Relaxed structures from a DFT study of Ni on Si's site in SiC (P63mc)

They can include metastable forms and reference structures, such as a clean host or a free molecule. Learned potentials proposed many of the starting structures, and made any amorphous part.

A periodic cell (C200NiSi199, charge -1, net moment 3 μB), relaxed in DD-r2SCAN (15.1% exact exchange):
400
Lattice="15.3472 0 0 -7.6736 13.2911 0 0 0 20.0951" pbc="T T T"
Si -0.001 0.001 0.001
Si 3.068 0 -0.001
Si 6.138 0.001 0
Si 9.208 0.001 0
Si 12.278 0 -0.001
Si -1.535 2.659 0.002
Si 1.534 2.659 0.001
Si 4.604 2.659 -0.001
Si 7.673 2.659 0
Si 10.742 2.659 -0.001
Si -3.07 5.317 0.001
Si -0.001 5.316 0.001
Si 3.069 5.317 0.001
Si 6.138 5.317 0.001
Si 9.208 5.317 0.001
Si -4.605 7.975 0.001
Si -1.536 7.975 -0.001
Si 1.535 7.975 -0.001
Si 4.604 7.975 0.001
Si 7.673 7.975 0.001
Si -6.14 10.633 0.001
Si -3.07 10.633 0
Si -0.001 10.633 0
Si 3.069 10.633 0
Si 6.138 10.633 0.001
C -0.001 0 1.883
C 6.138 0 1.882
C 9.208 0 1.882
C -1.536 2.658 1.882
C 1.535 2.658 1.882
C 4.605 2.659 1.88
C 7.673 2.659 1.883
C 10.741 2.659 1.88
C -3.07 5.317 1.883
C -0.001 5.318 1.882
C 3.069 5.317 1.883
C 6.138 5.317 1.884
C 9.208 5.317 1.884
C -4.605 7.975 1.884
C -1.537 7.976 1.88
C 1.536 7.976 1.88
C 4.604 7.975 1.884
C 7.673 7.975 1.884
C -6.139 10.633 1.884
C -3.07 10.633 1.883
C -0.001 10.633 1.882
C 3.069 10.633 1.883
C 6.138 10.633 1.884
C -4.605 13.29 1.88
C 4.603 13.29 1.88
Si -0.001 1.773 2.518
Si 3.071 1.771 2.511
Si 6.138 1.773 2.513
Si 9.208 1.773 2.513
Si 12.275 1.771 2.511
Si -1.535 4.43 2.518
Si 1.533 4.43 2.518
Si 4.602 4.43 2.514
Si 7.673 4.431 2.514
Si 10.744 4.43 2.514
Si -3.069 7.088 2.514
Si -0.001 7.091 2.511
Si 3.068 7.088 2.514
Si 6.138 7.089 2.514
Si 9.208 7.089 2.514
Si -4.605 9.747 2.514
Si -1.535 9.747 2.513
Si 1.534 9.747 2.513
Si 4.604 9.747 2.514
Si 7.673 9.748 2.514
Si -6.14 12.407 2.514
Si -3.07 12.405 2.513
Si -0.001 12.405 2.513
Si 3.069 12.405 2.513
Si 6.139 12.407 2.514
C -0.001 1.773 4.4
C 3.076 1.769 4.389
C 6.14 1.772 4.401
C 9.206 1.772 4.401
C 12.27 1.769 4.389
C -1.535 4.431 4.4
C 1.534 4.431 4.4
C 4.603 4.431 4.402
C 7.673 4.431 4.403
C 10.743 4.431 4.402
C -3.07 7.089 4.402
C -0.001 7.097 4.389
C 3.069 7.089 4.402
C 6.138 7.089 4.403
C 9.208 7.089 4.403
C -4.605 9.747 4.403
C -1.536 9.748 4.401
C 1.535 9.748 4.401
C 4.604 9.747 4.403
C 7.673 9.747 4.403
C -6.139 12.406 4.402
C -3.069 12.404 4.401
C -0.001 12.405 4.401
C 3.068 12.404 4.401
C 6.138 12.406 4.402
Si -0.001 0.006 5.028
Si 3.07 0.003 5.025
Si 6.138 0.001 5.023
Si 9.208 0.001 5.023
Si 12.276 0.003 5.025
Si 1.537 2.657 5.034
Si 4.602 2.657 5.025
Si 7.673 2.658 5.024
Si 10.744 2.657 5.025
Si 13.809 2.657 5.034
Si -3.065 5.314 5.028
Si -0.001 5.32 5.034
Si 3.064 5.314 5.028
Si 6.137 5.316 5.025
Si 9.209 5.316 5.025
Si -4.603 7.974 5.025
Si -1.533 7.975 5.025
Si 1.532 7.975 5.025
Si 4.602 7.974 5.025
Si 7.673 7.975 5.025
Si -6.139 10.635 5.025
Si -3.069 10.634 5.024
Si -0.001 10.633 5.023
Si 3.068 10.634 5.024
Si 6.138 10.635 5.025
C 6.139 0 6.907
C 9.207 0 6.907
C 1.609 2.616 6.878
C 13.737 2.616 6.878
C 4.617 2.659 6.908
C 7.673 2.659 6.908
C 10.729 2.659 6.908
C -3.072 5.318 6.909
C 3.07 5.318 6.909
C 6.139 5.318 6.909
C 9.207 5.318 6.909
C -0.001 5.403 6.878
C -4.606 7.975 6.908
C -1.543 7.986 6.908
C 1.541 7.986 6.908
C 4.605 7.975 6.909
C 7.673 7.975 6.908
C -6.14 10.632 6.909
C -3.07 10.633 6.908
C -0.001 10.635 6.907
C 3.069 10.633 6.908
C 6.139 10.632 6.909
C -7.674 13.29 6.909
C -4.599 13.28 6.908
C 4.598 13.28 6.908
Si 1.537 0.895 7.533
Si 4.602 0.887 7.534
Si 7.673 0.887 7.534
Si 10.744 0.887 7.534
Si 13.81 0.895 7.533
Ni -0.001 3.545 7.531
Si 3.062 3.538 7.533
Si 6.14 3.544 7.536
Si 9.206 3.544 7.535
Si 12.284 3.538 7.533
Si -1.526 6.201 7.533
Si 1.525 6.201 7.533
Si 4.6 6.201 7.535
Si 7.673 6.203 7.536
Si 10.746 6.201 7.535
Si -3.07 8.863 7.535
Si -0.001 8.86 7.534
Si 3.069 8.863 7.535
Si 6.138 8.861 7.536
Si 9.208 8.861 7.536
Si -4.603 11.518 7.535
Si -1.535 11.519 7.534
Si 1.534 11.519 7.534
Si 4.602 11.518 7.535
Si 7.673 11.524 7.535
C 1.536 0.885 9.428
C 4.604 0.886 9.426
C 7.673 0.886 9.426
C 10.742 0.886 9.426
C 13.81 0.885 9.428
C 3.071 3.544 9.428
C 6.139 3.545 9.427
C 9.207 3.545 9.427
C 12.275 3.544 9.428
C -1.535 6.205 9.428
C 1.534 6.205 9.428
C 4.604 6.203 9.427
C 7.673 6.203 9.427
C 10.742 6.203 9.427
C -3.071 8.862 9.427
C -0.001 8.862 9.426
C 3.069 8.862 9.427
C 6.138 8.861 9.427
C 9.208 8.861 9.427
C -4.604 11.518 9.427
C -1.535 11.519 9.426
C 1.534 11.519 9.426
C 4.603 11.518 9.427
C 7.673 11.519 9.427
C -0.001 3.545 9.514
Si -0.001 0.006 10.042
Si 3.066 0.003 10.045
Si 6.137 0.001 10.045
Si 9.209 0.001 10.045
Si 12.281 0.003 10.045
Si -1.525 2.665 10.046
Si 1.524 2.665 10.046
Si 4.6 2.66 10.045
Si 7.673 2.659 10.046
Si 10.746 2.66 10.045
Si -3.065 5.314 10.042
Si -0.001 5.305 10.046
Si 3.064 5.314 10.042
Si 6.137 5.317 10.045
Si 9.209 5.317 10.045
Si -4.604 7.974 10.045
Si -1.535 7.971 10.045
Si 1.533 7.971 10.045
Si 4.603 7.974 10.045
Si 7.673 7.975 10.046
Si -6.14 10.634 10.045
Si -3.071 10.633 10.046
Si -0.001 10.632 10.045
Si 3.069 10.633 10.046
Si 6.139 10.635 10.045
C -0.001 0.001 11.932
C 3.07 0 11.933
C 6.139 0 11.931
C 9.207 0 11.931
C 12.276 0 11.933
C 1.542 2.654 11.943
C 4.605 2.658 11.933
C 7.673 2.658 11.932
C 10.741 2.658 11.933
C 13.804 2.654 11.943
C -3.07 5.317 11.932
C -0.001 5.326 11.943
C 3.069 5.317 11.932
C 6.138 5.317 11.932
C 9.208 5.317 11.932
C -4.605 7.975 11.932
C -1.535 7.977 11.933
C 1.534 7.977 11.933
C 4.603 7.975 11.932
C 7.673 7.975 11.932
C -6.139 10.633 11.932
C -3.07 10.633 11.932
C -0.001 10.634 11.931
C 3.069 10.633 11.932
C 6.138 10.633 11.932
Si -0.001 1.775 12.558
Si 3.069 1.772 12.562
Si 6.138 1.773 12.558
Si 9.208 1.773 12.558
Si 12.277 1.772 12.562
Si -1.533 4.429 12.558
Si 1.532 4.429 12.558
Si 4.602 4.43 12.558
Si 7.673 4.431 12.558
Si 10.744 4.43 12.558
Si -3.069 7.088 12.558
Si -0.001 7.09 12.562
Si 3.067 7.088 12.558
Si 6.138 7.089 12.558
Si 9.208 7.089 12.558
Si -4.605 9.747 12.558
Si -1.535 9.747 12.558
Si 1.534 9.747 12.558
Si 4.604 9.747 12.558
Si 7.673 9.748 12.558
Si -6.14 12.407 12.558
Si -3.071 12.406 12.558
Si -0.001 12.405 12.558
Si 3.069 12.406 12.558
Si 6.139 12.407 12.558
C 7.673 4.431 14.45
C 6.138 7.089 14.45
C 9.208 7.089 14.45
C -4.605 9.747 14.45
C 4.604 9.747 14.45
C 7.673 9.747 14.45
C -0.001 12.405 14.45
C -0.001 1.772 14.453
C 3.072 1.771 14.455
C 6.139 1.772 14.45
C 9.207 1.772 14.45
C 12.274 1.771 14.455
C -1.536 4.431 14.453
C 1.535 4.431 14.453
C 4.604 4.43 14.45
C 10.742 4.431 14.45
C -3.07 7.089 14.45
C -0.001 7.092 14.455
C 3.069 7.089 14.45
C -1.535 9.748 14.45
C 1.534 9.748 14.45
C -6.139 12.405 14.45
C -3.07 12.405 14.45
C 3.068 12.405 14.45
C 6.138 12.405 14.45
Si -0.001 0.001 15.07
Si 3.069 0 15.071
Si 6.138 0 15.07
Si 9.208 0 15.07
Si 12.277 0 15.071
Si -1.536 2.658 15.07
Si 1.535 2.658 15.07
Si 4.604 2.658 15.071
Si 7.673 2.658 15.07
Si 10.742 2.658 15.071
Si -3.069 5.316 15.07
Si -0.001 5.317 15.07
Si 3.068 5.316 15.07
Si 6.138 5.317 15.07
Si 9.208 5.317 15.07
Si -4.604 7.975 15.07
Si -1.535 7.976 15.071
Si 1.534 7.976 15.071
Si 4.603 7.975 15.07
Si 7.673 7.975 15.07
Si -6.139 10.634 15.07
Si -3.07 10.633 15.07
Si -0.001 10.633 15.07
Si 3.069 10.633 15.07
Si 6.138 10.634 15.07
C -0.001 0 16.955
C 3.069 0 16.956
C 6.138 0 16.955
C 9.208 0 16.955
C 12.277 0 16.956
C -1.536 2.658 16.956
C 1.534 2.658 16.956
C 4.604 2.659 16.956
C 7.673 2.659 16.955
C 10.742 2.659 16.956
C -3.07 5.317 16.955
C -0.001 5.317 16.956
C 3.069 5.317 16.955
C 6.139 5.317 16.955
C 9.208 5.317 16.955
C -4.605 7.975 16.955
C -1.536 7.975 16.956
C 1.535 7.975 16.956
C 4.604 7.975 16.955
C 7.673 7.975 16.955
C -6.14 10.633 16.955
C -3.07 10.633 16.955
C -0.001 10.633 16.955
C 3.069 10.633 16.955
C 6.139 10.633 16.955
Si 1.534 0.887 17.584
Si 4.604 0.887 17.584
Si 7.673 0.887 17.583
Si 10.743 0.887 17.584
Si 13.812 0.887 17.584
Si -0.001 3.545 17.584
Si 3.069 3.545 17.584
Si 6.139 3.545 17.584
Si 9.208 3.545 17.584
Si 12.277 3.545 17.584
Si -1.535 6.203 17.584
Si 1.534 6.203 17.584
Si 4.604 6.203 17.584
Si 7.673 6.203 17.584
Si 10.743 6.203 17.584
Si -3.07 8.861 17.584
Si -0.001 8.861 17.584
Si 3.069 8.861 17.584
Si 6.138 8.861 17.584
Si 9.208 8.861 17.584
Si -4.605 11.519 17.584
Si -1.535 11.519 17.583
Si 1.534 11.519 17.583
Si 4.604 11.519 17.584
Si 7.673 11.519 17.584
C 1.534 0.886 19.473
C 4.604 0.886 19.473
C 7.673 0.887 19.473
C 10.742 0.886 19.473
C 13.812 0.886 19.473
C -0.001 3.545 19.473
C 3.069 3.545 19.473
C 6.139 3.545 19.473
C 9.207 3.545 19.473
C 12.277 3.545 19.473
C -1.536 6.203 19.473
C 1.534 6.203 19.473
C 4.604 6.203 19.474
C 7.673 6.203 19.474
C 10.742 6.203 19.474
C -3.071 8.861 19.473
C -0.001 8.861 19.473
C 3.07 8.861 19.473
C 6.138 8.861 19.474
C 9.208 8.861 19.474
C -4.605 11.518 19.473
C -1.535 11.519 19.473
C 1.534 11.519 19.473
C 4.604 11.519 19.473
C 7.673 11.519 19.474

A periodic cell (C200NiSi199, charge -2, net moment 2 μB), relaxed in DD-r2SCAN (15.1% exact exchange):
400
Lattice="15.3472 0 0 -7.6736 13.2911 0 0 0 20.0951" pbc="T T T"
Si 0 0.001 0.003
Si 3.068 -0.001 0
Si 6.138 0 0.001
Si 9.209 0 0.001
Si 12.278 -0.001 0
Si -1.534 2.659 0.004
Si 1.534 2.659 0.004
Si 4.604 2.66 0
Si 7.673 2.659 0.001
Si 10.742 2.66 0
Si -3.069 5.316 0.003
Si 0 5.316 0.004
Si 3.069 5.316 0.003
Si 6.138 5.317 0.002
Si 9.208 5.317 0.002
Si -4.605 7.975 0.002
Si -1.536 7.975 0
Si 1.536 7.975 0
Si 4.604 7.975 0.002
Si 7.673 7.975 0.002
Si -6.139 10.633 0.002
Si -3.071 10.633 0.001
Si 0 10.632 0.001
Si 3.07 10.633 0.001
Si 6.139 10.633 0.002
C 0 0 1.881
C 6.139 0 1.881
C 9.208 0 1.881
C -1.536 2.658 1.88
C 1.535 2.658 1.88
C 4.607 2.66 1.877
C 7.673 2.659 1.882
C 10.74 2.66 1.877
C -3.07 5.317 1.881
C 0 5.318 1.88
C 3.069 5.317 1.881
C 6.139 5.317 1.883
C 9.208 5.317 1.883
C -4.605 7.975 1.883
C -1.538 7.977 1.877
C 1.537 7.977 1.877
C 4.604 7.975 1.883
C 7.673 7.975 1.884
C -6.139 10.633 1.883
C -3.07 10.633 1.882
C 0 10.633 1.881
C 3.069 10.633 1.882
C 6.139 10.633 1.883
C -4.604 13.288 1.877
C 4.604 13.288 1.877
Si 0 1.775 2.523
Si 3.072 1.771 2.511
Si 6.138 1.773 2.514
Si 9.209 1.773 2.514
Si 12.275 1.771 2.511
Si -1.533 4.429 2.523
Si 1.533 4.429 2.523
Si 4.601 4.43 2.516
Si 7.673 4.43 2.515
Si 10.745 4.43 2.516
Si -3.068 7.087 2.516
Si 0 7.092 2.511
Si 3.067 7.087 2.516
Si 6.138 7.088 2.515
Si 9.209 7.088 2.515
Si -4.604 9.747 2.515
Si -1.535 9.746 2.514
Si 1.535 9.746 2.514
Si 4.604 9.747 2.515
Si 7.673 9.748 2.515
Si -6.14 12.408 2.516
Si -3.071 12.406 2.514
Si 0 12.405 2.513
Si 3.07 12.406 2.514
Si 6.139 12.408 2.516
C 0 1.772 4.398
C 3.079 1.767 4.379
C 6.141 1.772 4.4
C 9.206 1.772 4.4
C 12.268 1.767 4.379
C -1.535 4.431 4.398
C 1.535 4.431 4.398
C 4.604 4.43 4.402
C 7.673 4.431 4.403
C 10.743 4.43 4.402
C -3.069 7.089 4.402
C 0 7.1 4.379
C 3.069 7.089 4.402
C 6.138 7.089 4.403
C 9.208 7.089 4.403
C -4.605 9.747 4.403
C -1.536 9.749 4.4
C 1.535 9.749 4.4
C 4.604 9.747 4.403
C 7.673 9.747 4.403
C -6.139 12.406 4.402
C -3.069 12.403 4.4
C 0 12.405 4.4
C 3.068 12.403 4.4
C 6.138 12.406 4.402
Si 0 0.012 5.031
Si 3.07 0.007 5.026
Si 6.138 0.001 5.023
Si 9.209 0.001 5.023
Si 12.277 0.007 5.026
Si 4.598 2.654 5.026
Si 7.673 2.657 5.025
Si 10.748 2.654 5.026
Si -3.059 5.311 5.031
Si 3.059 5.311 5.031
Si 6.135 5.314 5.026
Si 9.211 5.314 5.026
Si -4.601 7.973 5.026
Si -1.528 7.972 5.026
Si 1.528 7.972 5.026
Si 4.6 7.973 5.026
Si 7.673 7.975 5.025
Si -6.139 10.637 5.026
Si -3.068 10.634 5.025
Si 0 10.632 5.023
Si 3.068 10.634 5.025
Si 6.138 10.637 5.026
Si -1.536 2.658 5.05
Si 1.535 2.658 5.05
Si 0 5.318 5.05
C 0 0.001 6.909
C 6.14 -0.001 6.906
C 9.206 -0.001 6.906
C 1.625 2.606 6.858
C 13.722 2.606 6.858
C 4.622 2.659 6.908
C 7.673 2.659 6.908
C 10.724 2.659 6.908
C -3.069 5.316 6.909
C 3.068 5.316 6.909
C 6.139 5.318 6.909
C 9.207 5.318 6.909
C 0 5.421 6.858
C -4.606 7.975 6.909
C -1.545 7.99 6.908
C 1.544 7.99 6.908
C 4.605 7.975 6.909
C 7.673 7.975 6.908
C -6.14 10.632 6.909
C -3.071 10.633 6.908
C 0 10.635 6.906
C 3.07 10.633 6.908
C 6.139 10.632 6.909
C -4.596 13.275 6.908
C 4.595 13.275 6.908
Si 1.54 0.914 7.522
Si 4.6 0.888 7.53
Si 7.673 0.887 7.532
Si 10.746 0.888 7.53
Si 13.806 0.914 7.522
Si 3.048 3.526 7.522
Si 6.139 3.542 7.533
Si 9.208 3.542 7.533
Si 12.298 3.526 7.522
Si -1.508 6.194 7.522
Si 1.508 6.194 7.522
Si 4.593 6.197 7.533
Si 7.673 6.202 7.534
Si 10.753 6.197 7.533
Si -3.067 8.862 7.533
Si 0 8.857 7.53
Si 3.067 8.862 7.533
Si 6.138 8.861 7.534
Si 9.209 8.861 7.534
Si -4.602 11.52 7.533
Si -1.535 11.519 7.532
Si 1.535 11.519 7.532
Si 4.602 11.52 7.533
Si 7.673 11.531 7.533
Ni 0 3.545 7.585
C 1.536 0.889 9.427
C 4.604 0.886 9.425
C 7.673 0.886 9.426
C 10.742 0.886 9.425
C 13.811 0.889 9.427
C 3.067 3.542 9.427
C 6.139 3.544 9.427
C 9.208 3.544 9.427
C 12.279 3.542 9.427
C -1.532 6.202 9.427
C 1.531 6.202 9.427
C 4.603 6.202 9.427
C 7.673 6.203 9.427
C 10.744 6.202 9.427
C -3.07 8.862 9.427
C 0 8.861 9.425
C 3.069 8.862 9.427
C 6.139 8.861 9.427
C 9.208 8.861 9.427
C -4.604 11.519 9.427
C -1.535 11.519 9.426
C 1.534 11.519 9.426
C 4.603 11.519 9.427
C 7.673 11.52 9.427
C 0 3.544 9.604
Si 0 0.013 10.036
Si 3.062 0.007 10.041
Si 6.136 0.002 10.042
Si 9.211 0.002 10.042
Si 12.285 0.007 10.041
Si 4.594 2.661 10.041
Si 7.673 2.66 10.043
Si 10.753 2.661 10.041
Si -3.059 5.31 10.036
Si 3.058 5.31 10.036
Si 6.135 5.316 10.042
Si 9.211 5.316 10.042
Si -4.602 7.972 10.042
Si -1.533 7.965 10.041
Si 1.532 7.965 10.041
Si 4.602 7.972 10.042
Si 7.673 7.975 10.043
Si -6.14 10.636 10.042
Si -3.071 10.632 10.043
Si 0 10.63 10.042
Si 3.07 10.632 10.043
Si 6.14 10.636 10.042
Si -1.515 2.67 10.058
Si 1.514 2.67 10.058
Si 0 5.293 10.058
C 0 0.001 11.932
C 3.072 -0.001 11.933
C 6.139 0 11.931
C 9.208 0 11.931
C 12.275 -0.001 11.933
C 4.606 2.657 11.933
C 7.673 2.658 11.932
C 10.741 2.657 11.933
C -3.069 5.316 11.932
C 3.068 5.316 11.932
C 6.138 5.316 11.931
C 9.208 5.316 11.931
C -4.604 7.975 11.931
C -1.535 7.977 11.933
C 1.534 7.977 11.933
C 4.603 7.975 11.931
C 7.673 7.975 11.931
C -6.139 10.634 11.931
C -3.069 10.633 11.932
C 0 10.634 11.931
C 3.069 10.633 11.932
C 6.139 10.634 11.931
C 1.551 2.649 11.961
C 13.795 2.649 11.961
C 0 5.336 11.961
Si 0 1.777 12.561
Si 3.072 1.771 12.568
Si 6.138 1.773 12.556
Si 9.209 1.773 12.556
Si 12.275 1.771 12.568
Si -1.531 4.428 12.561
Si 1.53 4.428 12.561
Si 4.6 4.429 12.555
Si 7.673 4.43 12.556
Si 10.747 4.429 12.555
Si -3.067 7.086 12.555
Si 0 7.091 12.568
Si 3.066 7.086 12.555
Si 6.138 7.088 12.556
Si 9.209 7.088 12.556
Si -4.604 9.747 12.556
Si -1.535 9.746 12.556
Si 1.535 9.746 12.556
Si 4.604 9.747 12.556
Si 7.673 9.748 12.556
Si -6.14 12.409 12.555
Si -3.071 12.405 12.556
Si 0 12.405 12.556
Si 3.07 12.405 12.556
Si 6.14 12.409 12.555
C 7.673 4.43 14.449
C 6.139 7.089 14.449
C 9.208 7.089 14.449
C -4.604 9.747 14.449
C 4.604 9.747 14.449
C 7.673 9.747 14.449
C 0 12.405 14.449
C 0 1.771 14.457
C 3.075 1.769 14.461
C 6.14 1.772 14.45
C 9.207 1.772 14.45
C 12.271 1.769 14.461
C -1.536 4.431 14.457
C 1.536 4.431 14.457
C 4.604 4.43 14.451
C 10.743 4.43 14.451
C -3.069 7.089 14.451
C 0 7.096 14.461
C 3.069 7.089 14.451
C -1.535 9.748 14.45
C 1.535 9.748 14.45
C -6.139 12.405 14.451
C -3.069 12.404 14.45
C 3.068 12.404 14.45
C 6.138 12.405 14.451
Si 0 0.001 15.07
Si 3.07 -0.001 15.072
Si 6.139 0 15.069
Si 9.208 0 15.069
Si 12.276 -0.001 15.072
Si 1.536 2.658 15.071
Si 4.605 2.658 15.072
Si 7.673 2.658 15.069
Si 10.741 2.658 15.072
Si 13.811 2.658 15.071
Si -3.069 5.316 15.07
Si 0 5.318 15.071
Si 3.068 5.316 15.07
Si 6.138 5.316 15.068
Si 9.209 5.316 15.068
Si -4.604 7.974 15.068
Si -1.535 7.976 15.072
Si 1.534 7.976 15.072
Si 4.603 7.974 15.068
Si 7.673 7.975 15.068
Si -6.139 10.634 15.068
Si -3.069 10.633 15.069
Si 0 10.633 15.069
Si 3.069 10.633 15.069
Si 6.138 10.634 15.068
C 0 -0.001 16.956
C 6.139 0 16.954
C 9.208 0 16.954
C -1.536 2.658 16.957
C 1.535 2.658 16.957
C 4.606 2.659 16.957
C 7.673 2.659 16.954
C 10.741 2.659 16.957
C -3.071 5.317 16.956
C 0 5.317 16.957
C 3.07 5.317 16.956
C 6.139 5.317 16.954
C 9.208 5.317 16.954
C -4.605 7.975 16.954
C -1.536 7.976 16.957
C 1.536 7.976 16.957
C 4.605 7.975 16.954
C 7.673 7.975 16.954
C -6.139 10.632 16.954
C -3.07 10.633 16.954
C 0 10.633 16.954
C 3.069 10.633 16.954
C 6.139 10.632 16.954
C -4.604 13.289 16.957
C 4.604 13.289 16.957
Si 1.534 0.886 17.585
Si 4.604 0.886 17.584
Si 7.673 0.887 17.583
Si 10.743 0.886 17.584
Si 13.813 0.886 17.585
Si 0 3.544 17.585
Si 3.069 3.545 17.585
Si 6.139 3.545 17.584
Si 9.207 3.545 17.584
Si 12.278 3.545 17.585
Si -1.535 6.202 17.585
Si 1.534 6.202 17.585
Si 4.604 6.203 17.584
Si 7.673 6.203 17.583
Si 10.743 6.203 17.584
Si -3.071 8.861 17.584
Si 0 8.861 17.584
Si 3.07 8.861 17.584
Si 6.139 8.861 17.583
Si 9.208 8.861 17.583
Si -4.605 11.518 17.584
Si -1.535 11.519 17.583
Si 1.535 11.519 17.583
Si 4.604 11.518 17.584
Si 7.673 11.519 17.584
C 1.534 0.886 19.472
C 4.604 0.886 19.472
C 7.673 0.887 19.472
C 10.743 0.886 19.472
C 13.812 0.886 19.472
C 0 3.544 19.472
C 3.07 3.545 19.472
C 6.14 3.546 19.472
C 9.207 3.546 19.472
C 12.277 3.545 19.472
C -1.535 6.203 19.472
C 1.535 6.203 19.472
C 4.605 6.203 19.473
C 7.673 6.203 19.473
C 10.742 6.203 19.473
C -3.071 8.861 19.472
C 0 8.861 19.472
C 3.071 8.861 19.472
C 6.139 8.861 19.473
C 9.208 8.861 19.473
C -4.605 11.517 19.472
C -1.535 11.519 19.472
C 1.535 11.519 19.472
C 4.604 11.517 19.472
C 7.673 11.518 19.473
